Relaxed crystal structures

SbC2N2F5 (Cmcm), relaxed in r2SCAN+rVV10:
{"group": "Cmcm", "cell": {"a": 6.614, "b": 15.429, "c": 6.188}, "sites": [["Sb", "4c", 0, 0.1235, 0.25], ["C", "4c", 0, 0.3394, 0.25], ["C", "4c", 0, 0.428, 0.25], ["N", "4c", 0, 0.2651, 0.25], ["N", "4c", 0, 0.5028, 0.25], ["F", "4c", 0, 0.0028, 0.25], ["F", "16h", 0.1995, 0.1357, 0.0364]]}

Sb2B9N9 (P321), relaxed in r2SCAN+rVV10:
{"group": "P321", "cell": {"a": 4.322, "c": 15.255}, "sites": [["Sb", "2d", "1/3", "2/3", 0.0504], ["B", "3f", 0.3333, 0, 0.5], ["N", "3f", 0.6667, 0, 0.5], ["N", "6g", 0.3333, 0.0001, 0.2854], ["B", "6g", 0.6666, 0, 0.2853]]}

Be2SbO3F (R3), relaxed in r2SCAN+rVV10:
{"group": "R3", "cell": {"a": 4.79, "c": 12.453}, "sites": [["Be", "3a", 0, 0, 0.042], ["Be", "3a", 0, 0, 0.3102], ["F", "3a", 0, 0, 0.1812], ["Sb", "3a", 0, 0, 0.7692], ["O", "9b", 0.3172, 0.3339, 0.0164]]}
